Relaxed structures: AcHO2

Films of AcHO2 with (100) faces were cut to different thicknesses. Each has the bulk's composition, and bare surfaces. Indices refer to the conventional cell of the ordered crystal (P21). The in-plane lattice was held at the bulk's, and all atoms relaxed.

The (100) surface of AcHO2 (P21), 4.2 Å film, relaxed in HSE06:
8
Lattice="4.0882 0 0 0 6.6412 0 0 0 16.8709" pbc="T T F"
H 2.101 6.057 6.392
O 2.101 5.635 7.252
O 2.101 2.522 7.429
Ac 0.057 3.766 7.798
Ac 2.101 0.821 9.073
O 0.057 2.065 9.442
O 0.057 5.594 9.619
H 0.057 5.171 10.479

The (100) surface of AcHO2 (P21), 4.2 Å film, relaxed in PBEsol:
8
Lattice="4.0559 0 0 0 6.5589 0 0 0 16.8709" pbc="T T F"
H 2.084 6.04 6.422
O 2.084 5.56 7.268
O 2.084 2.457 7.418
Ac 0.056 3.727 7.773
Ac 2.084 0.804 9.098
O 0.056 2.074 9.453
O 0.056 5.529 9.603
H 0.056 5.049 10.449

The (100) surface of AcHO2 (P21), 4.2 Å film, relaxed in r2SCAN:
8
Lattice="4.0956 0 0 0 6.6454 0 0 0 16.8709" pbc="T T F"
H 2.105 6.086 6.405
O 2.105 5.636 7.255
O 2.105 2.505 7.418
Ac 0.057 3.771 7.779
Ac 2.105 0.819 9.092
O 0.057 2.085 9.453
O 0.057 5.599 9.616
H 0.057 5.149 10.466

The (100) surface of AcHO2 (P21), 8.5 Å film, relaxed in HSE06:
16
Lattice="4.0882 0 0 0 6.6412 0 0 0 21.1145" pbc="T T F"
H 2.073 6.21 6.382
O 2.076 5.686 7.185
O 2.062 2.638 7.424
Ac 0.016 3.889 7.701
Ac 2.063 0.91 9.107
O 0.011 2.282 9.519
O 4.019 5.669 9.548
H 0.398 5.403 10.35
H 2.442 4.798 10.764
O 2.056 1.278 11.595
O 1.974 4.532 11.566
Ac 0.019 2.65 12.008
Ac 2.06 6.312 13.414
O 0.018 0.922 13.691
O 0.032 4.515 13.929
H 0.029 3.991 14.732

The (100) surface of AcHO2 (P21), 8.5 Å film, relaxed in PBEsol:
16
Lattice="4.0559 0 0 0 6.5589 0 0 0 21.1145" pbc="T T F"
H 2.034 6.116 6.468
O 2.037 5.527 7.243
O 2.029 2.498 7.448
Ac 4.053 3.77 7.723
Ac 2.034 0.812 9.157
O 4.055 2.177 9.524
O 3.953 5.469 9.647
H 0.534 5.211 10.367
H 2.562 4.864 10.747
O 1.926 4.606 11.468
O 2.027 1.339 11.59
Ac 0.006 2.704 11.958
Ac 2.025 6.305 13.392
O 0.001 1.018 13.667
O 0.009 4.548 13.872
H 0.006 3.959 14.646

The (100) surface of AcHO2 (P21), 8.5 Å film, relaxed in r2SCAN:
16
Lattice="4.0956 0 0 0 6.6454 0 0 0 21.1145" pbc="T T F"
H 2.075 6.218 6.401
O 2.078 5.662 7.187
O 2.063 2.603 7.412
Ac 0.014 3.871 7.689
Ac 2.063 0.882 9.116
O 0.009 2.271 9.517
O 4.021 5.647 9.567
H 0.419 5.381 10.359
H 2.467 4.826 10.755
O 1.973 4.56 11.547
O 2.056 1.291 11.597
Ac 0.015 2.681 11.998
Ac 2.061 6.337 13.426
O 0.015 0.959 13.703
O 0.03 4.546 13.928
H 0.027 3.99 14.713

The (100) surface of AcHO2 (P21), 12.7 Å film, relaxed in HSE06:
24
Lattice="4.0882 0 0 0 6.6412 0 0 0 25.3581" pbc="T T F"
H 2.062 6.298 6.343
O 2.066 5.771 7.144
O 2.05 2.72 7.379
Ac 0.005 3.973 7.651
Ac 2.051 0.994 9.07
O 4.087 2.363 9.464
O 4.012 5.752 9.507
H 0.392 5.485 10.308
H 2.426 4.882 10.714
O 1.968 4.575 11.506
O 2.042 1.392 11.565
Ac 0.003 2.772 11.931
Ac 2.047 6.402 13.427
O 4.086 1.141 13.793
O 4.012 4.599 13.852
H 0.382 4.292 14.644
H 2.436 3.689 15.05
O 2.043 0.17 15.894
O 1.968 3.422 15.851
Ac 0.007 1.539 16.288
Ac 2.049 5.201 17.707
O 0.006 6.454 17.979
O 0.022 3.403 18.214
H 0.018 2.876 19.015

The (100) surface of AcHO2 (P21), 12.7 Å film, relaxed in PBEsol:
24
Lattice="4.0559 0 0 0 6.5589 0 0 0 25.3581" pbc="T T F"
H 2.015 6.128 6.477
O 2.018 5.533 7.246
O 2.01 2.501 7.447
Ac 4.034 3.774 7.717
Ac 2.015 0.818 9.165
O 4.035 2.177 9.513
O 3.937 5.468 9.652
H 0.529 5.205 10.361
H 2.544 4.858 10.74
O 1.909 4.558 11.445
O 2.007 1.374 11.6
Ac 4.038 2.748 11.923
Ac 2.01 6.312 13.435
O 4.035 1.127 13.758
O 3.937 4.503 13.913
H 0.516 4.202 14.618
H 2.557 3.856 14.997
O 1.91 3.592 15.706
O 2.007 0.324 15.845
Ac 4.043 1.683 16.193
Ac 2.006 5.286 17.642
O 4.038 0 17.911
O 4.046 3.528 18.112
H 4.043 2.933 18.881

The (100) surface of AcHO2 (P21), 12.7 Å film, relaxed in r2SCAN:
24
Lattice="4.0956 0 0 0 6.6454 0 0 0 25.3581" pbc="T T F"
H 2.061 6.284 6.368
O 2.065 5.723 7.151
O 2.049 2.661 7.372
Ac 4.095 3.93 7.643
Ac 2.049 0.943 9.085
O 4.089 2.326 9.466
O 4.01 5.702 9.534
H 0.423 5.434 10.316
H 2.461 4.89 10.709
O 1.964 4.582 11.484
O 2.04 1.386 11.569
Ac 4.093 2.78 11.925
Ac 2.045 6.4 13.433
O 4.088 1.149 13.789
O 4.012 4.598 13.874
H 0.413 4.29 14.649
H 2.47 3.746 15.042
O 1.962 3.478 15.824
O 2.042 0.208 15.892
Ac 0.001 1.592 16.274
Ac 2.047 5.25 17.715
O 0.001 6.518 17.986
O 0.017 3.456 18.207
H 0.014 2.896 18.99

The (100) surface of AcHO2 (P21), 17.0 Å film, relaxed in HSE06:
32
Lattice="4.0882 0 0 0 6.6412 0 0 0 29.6017" pbc="T T F"
H 2.056 6.371 6.3
O 2.059 5.845 7.102
O 2.044 2.794 7.337
Ac 4.087 4.047 7.608
Ac 2.045 1.069 9.029
O 4.081 2.438 9.421
O 4.006 5.827 9.465
H 0.386 5.565 10.267
H 2.42 4.965 10.677
O 2.035 1.469 11.523
O 1.963 4.655 11.469
Ac 4.085 2.852 11.884
Ac 2.041 6.482 13.393
O 4.079 1.218 13.738
O 4.008 4.677 13.818
H 0.392 4.367 14.601
H 2.436 3.78 15.001
O 1.964 3.47 15.783
O 2.035 0.287 15.863
Ac 4.085 1.665 16.208
Ac 2.041 5.295 17.717
O 4.079 0.037 18.079
O 4.007 3.492 18.133
H 0.376 3.182 18.925
H 2.43 2.582 19.334
O 1.962 2.32 20.137
O 2.037 5.708 20.18
Ac 0.001 0.437 20.573
Ac 2.043 4.1 21.993
O 0 5.353 22.265
O 0.015 2.302 22.5
H 0.012 1.776 23.301

The (100) surface of AcHO2 (P21), 17.0 Å film, relaxed in PBEsol:
32
Lattice="4.0559 0 0 0 6.5589 0 0 0 29.6017" pbc="T T F"
H 2.006 6.13 6.478
O 2.009 5.533 7.246
O 2.001 2.5 7.447
Ac 4.025 3.774 7.715
Ac 2.005 0.818 9.167
O 4.026 2.178 9.512
O 3.929 5.467 9.652
H 0.519 5.209 10.364
H 2.534 4.864 10.743
O 1.902 4.563 11.45
O 1.998 1.377 11.599
Ac 4.029 2.753 11.919
Ac 2.001 6.319 13.443
O 4.025 1.13 13.748
O 3.932 4.505 13.92
H 0.517 4.2 14.617
H 2.545 3.846 14.985
O 1.904 3.541 15.681
O 1.997 0.358 15.854
Ac 4.029 1.727 16.158
Ac 2.001 5.293 17.683
O 4.026 0.11 18.002
O 3.93 3.482 18.152
H 0.506 3.182 18.859
H 2.547 2.837 19.238
O 1.901 2.579 19.95
O 1.998 5.868 20.09
Ac 4.033 0.669 20.435
Ac 1.997 4.272 21.886
O 4.029 5.545 22.155
O 4.037 2.513 22.356
H 4.034 1.916 23.124

The (100) surface of AcHO2 (P21), 17.0 Å film, relaxed in r2SCAN:
32
Lattice="4.0956 0 0 0 6.6454 0 0 0 29.6017" pbc="T T F"
H 2.053 6.336 6.335
O 2.056 5.772 7.115
O 2.04 2.71 7.336
Ac 4.087 3.979 7.606
Ac 2.041 0.992 9.049
O 4.082 2.375 9.428
O 4.001 5.749 9.499
H 0.419 5.483 10.279
H 2.458 4.952 10.68
O 1.956 4.64 11.45
O 2.032 1.44 11.532
Ac 4.085 2.836 11.883
Ac 2.037 6.457 13.404
O 4.08 1.2 13.738
O 4.004 4.65 13.849
H 0.432 4.335 14.604
H 2.48 3.817 14.997
O 1.957 3.503 15.753
O 2.032 0.306 15.864
Ac 4.085 1.695 16.198
Ac 2.037 5.316 17.718
O 4.08 0.067 18.07
O 4.004 3.512 18.152
H 0.411 3.2 18.922
H 2.467 2.669 19.323
O 1.953 2.403 20.102
O 2.034 5.777 20.174
Ac 4.089 0.515 20.552
Ac 2.039 4.173 21.995
O 4.088 5.442 22.266
O 0.009 2.38 22.487
H 0.005 1.816 23.267
